Monoclinic Sr2Al3GaS4Se4 from first principles

Sr2Al3GaS4Se4 was built from SrGa2S2Se2 (Cccm; itself a constructed crystal) by replacing 75% of the Ga by Al in an ordered pattern.

Method
Our DFT code relaxed the cell in r2SCAN, with our DFT code's soft PAW datasets, plane waves to 500 eV, Gaussian smearing of 0.02 eV. That geometry also served for the hybrid HSE06 (VASP). A copy was also relaxed with PBEsol (our DFT code).

Computing times, on virtual CPUs of a shared AMD EPYC server
Method | k-points | One run
r2SCAN (our DFT code) | 5×5×3 | 3 min on 1 CPU
PBEsol (our DFT code) | 5×5×3 | 1.7 min on 1 CPU
r2SCAN+D4 (our DFT code) | 5×5×3 | 2.6 min on 1 CPU
HSE06 (VASP) | 3×3×1 | not given
One run is the wall time to compute the 14-atom cell from scratch, at fixed geometry with those k-points, plus any analysis of its bands, orbitals and charges, which differs between methods.

The formation energy's elemental references include the S8 molecule.

Structure
The crystal is monoclinic (Pm). Its primitive cell in extended XYZ format, in Å:
14
Lattice="3.0507 -5.373 0 3.0598 5.3782 0 0 0 10.8583" pbc="T T T"
S 1.406 0.987 0
S 4.695 -0.968 0
S 1.39 -0.974 5.429
S 4.699 0.957 5.429
Al 3.095 -2.554 0
Al 3.006 2.573 0
Al 3.114 2.554 5.429
Ga 3.024 -2.556 5.429
Se 1.55 2.675 3.611
Se 1.55 2.675 7.248
Se 4.58 2.7 1.808
Se 4.58 2.7 9.05
Sr 6.102 0.012 2.718
Sr 6.102 0.012 8.14

Properties
Property | r2SCAN | HSE06 | PBEsol
Band gap (eV) | 3.50 | 4.10 | 2.93
Formation energy (eV/atom) | −1.521 | n/a | −1.307
Volume per atom (Å³) | 25.48 | n/a | 24.50
Mean static permittivity | 8.7 | n/a | 9.4
Bulk modulus (GPa) | n/a | n/a | 37
Harmonic-mean electron mass (m_e) | 0.699 | n/a | n/a

In r2SCAN the gap is indirect; the valence edge is mainly Se p and S p.

Stability
At 0 K, r2SCAN finds no imaginary vibration at the zone centre.